Relaxed surfaces of ZrIn2 (I41/amd)

Miller indices refer to the conventional cell with roughly a = 4.4 Å, c = 27.4 Å. A slab's termination, or an adsorbate's site, needn't be the most stable one. Unless it was free, the lattice is the bulk crystal's, which may come from another functional.

A (001) slab (8 In and 4 Zr atoms), relaxed in RPBE:
12
Lattice="4.4719 0 0 0 4.4719 0 0 0 26.8583" pbc="T T F"
In 0 2.236 7.336
Zr 2.236 0 7.899
In 0 0 9.933
In 2.236 2.236 9.948
Zr 2.236 0 12.143
In 0 2.236 12.375
In 2.236 2.236 14.483
Zr 0 0 14.716
In 2.236 0 16.925
In 0 2.236 16.91
Zr 0 0 18.959
In 2.236 2.236 19.522

A (001) slab with H added as an adsorbate (1 H, 16 In and 8 Zr atoms), relaxed in RPBE with the first 16 atoms held:
25
Lattice="4.4719 4.4719 0 -4.4719 4.4719 0 0 0 26.8583" pbc="T T F"
In 0 2.236 6.086
In 0 6.708 6.086
Zr -2.236 4.472 6.649
Zr 2.236 4.472 6.649
In 0 0 8.683
In -2.236 2.236 8.698
In 2.236 2.236 8.698
In 0 4.472 8.683
Zr -2.236 4.472 10.893
Zr 2.236 4.472 10.893
In 0 2.236 11.125
In 0 6.708 11.125
In -2.236 2.236 13.233
In 2.236 2.236 13.233
Zr 0 0 13.466
Zr 0 4.472 13.466
In -2.236 4.528 15.582
In -0.054 2.236 15.695
In 2.236 4.423 15.685
In 0.054 6.708 15.695
Zr -4.267 4.477 17.766
Zr -0.205 4.477 17.766
In 2.236 2.419 18.246
In 2.236 6.34 18.377
H -2.236 4.04 18.492

A (001) slab with H added as an adsorbate (1 H, 16 In and 8 Zr atoms), relaxed in RPBE with the first 16 atoms held:
25
Lattice="4.4719 4.4719 0 -4.4719 4.4719 0 0 0 26.8583" pbc="T T F"
In 0 2.236 6.086
In 0 6.708 6.086
Zr -2.236 4.472 6.649
Zr 2.236 4.472 6.649
In 0 0 8.683
In -2.236 2.236 8.698
In 2.236 2.236 8.698
In 0 4.472 8.683
Zr -2.236 4.472 10.893
Zr 2.236 4.472 10.893
In 0 2.236 11.125
In 0 6.708 11.125
In -2.236 2.236 13.233
In 2.236 2.236 13.233
Zr 0 0 13.466
Zr 0 4.472 13.466
In 0.061 2.236 15.563
In -2.235 4.416 15.71
In 2.237 4.528 15.71
In -0.051 6.708 15.675
Zr 0.006 0.194 17.764
Zr 0.006 4.278 17.764
In -2.064 6.708 18.246
In 1.884 6.708 18.371
H -0.423 2.236 18.463

A (001) slab with H added as an adsorbate (1 H, 16 In and 8 Zr atoms), relaxed in RPBE with the first 16 atoms held:
25
Lattice="4.4719 4.4719 0 -4.4719 4.4719 0 0 0 26.8583" pbc="T T F"
In 0 2.236 6.086
In 0 6.708 6.086
Zr -2.236 4.472 6.649
Zr 2.236 4.472 6.649
In 0 0 8.683
In -2.236 2.236 8.698
In 2.236 2.236 8.698
In 0 4.472 8.683
Zr -2.236 4.472 10.893
Zr 2.236 4.472 10.893
In 0 2.236 11.125
In 0 6.708 11.125
In -2.236 2.236 13.233
In 2.236 2.236 13.233
Zr 0 0 13.466
Zr 0 4.472 13.466
In 0 2.231 15.669
In -2.244 4.472 15.683
In 2.246 4.472 15.691
In 0 6.713 15.669
Zr -0.003 4.472 17.695
Zr -4.462 4.472 17.818
In 2.236 2.241 18.347
In 2.236 6.702 18.347
H -4.439 4.472 19.702

A (001) slab with N added as an adsorbate (16 In, 1 N and 8 Zr atoms), relaxed in RPBE with the first 16 atoms held:
25
Lattice="4.4719 4.4719 0 -4.4719 4.4719 0 0 0 26.8583" pbc="T T F"
In 0 2.236 6.086
In 0 6.708 6.086
Zr -2.236 4.472 6.649
Zr 2.236 4.472 6.649
In 0 0 8.683
In -2.236 2.236 8.698
In 2.236 2.236 8.698
In 0 4.472 8.683
Zr -2.236 4.472 10.893
Zr 2.236 4.472 10.893
In 0 2.236 11.125
In 0 6.708 11.125
In -2.236 2.236 13.233
In 2.236 2.236 13.233
Zr 0 0 13.466
Zr 0 4.472 13.466
In -0.013 6.695 15.595
In 0.049 2.234 15.717
In -2.234 4.416 15.696
In 2.325 4.516 15.785
Zr -0.006 4.689 17.875
Zr 0.702 7.927 18.24
In 2.067 2.269 18.284
In -1.267 1.451 18.8
N 0.875 6.143 19.001

A (001) slab with N added as an adsorbate (16 In, 1 N and 8 Zr atoms), relaxed in RPBE with the first 16 atoms held:
25
Lattice="4.4719 4.4719 0 -4.4719 4.4719 0 0 0 26.8583" pbc="T T F"
In 0 2.236 6.086
In 0 6.708 6.086
Zr -2.236 4.472 6.649
Zr 2.236 4.472 6.649
In 0 0 8.683
In -2.236 2.236 8.698
In 2.236 2.236 8.698
In 0 4.472 8.683
Zr -2.236 4.472 10.893
Zr 2.236 4.472 10.893
In 0 2.236 11.125
In 0 6.708 11.125
In -2.236 2.236 13.233
In 2.236 2.236 13.233
Zr 0 0 13.466
Zr 0 4.472 13.466
In 0 2.236 15.508
In 0 6.708 15.678
In -2.236 4.472 15.785
In 2.236 4.472 15.785
Zr 0 0.434 17.919
Zr 0 4.038 17.919
In -1.793 6.708 18.509
In 1.793 6.708 18.509
N 0 2.236 18.838

A (001) slab (16 In and 8 Zr atoms), relaxed in RPBE with the first 16 atoms held:
24
Lattice="4.4719 4.4719 0 -4.4719 4.4719 0 0 0 26.8583" pbc="T T F"
In 0 2.236 6.086
In 0 6.708 6.086
Zr -2.236 4.472 6.649
Zr 2.236 4.472 6.649
In 0 0 8.683
In -2.236 2.236 8.698
In 2.236 2.236 8.698
In 0 4.472 8.683
Zr -2.236 4.472 10.893
Zr 2.236 4.472 10.893
In 0 2.236 11.125
In 0 6.708 11.125
In -2.236 2.236 13.233
In 2.236 2.236 13.233
Zr 0 0 13.466
Zr 0 4.472 13.466
In 0 2.236 15.658
In -2.237 4.472 15.676
In 2.235 4.472 15.675
In -0.001 6.708 15.659
Zr 0 0 17.713
Zr 0 4.472 17.713
In -2.236 2.236 18.264
In -2.235 6.707 18.265
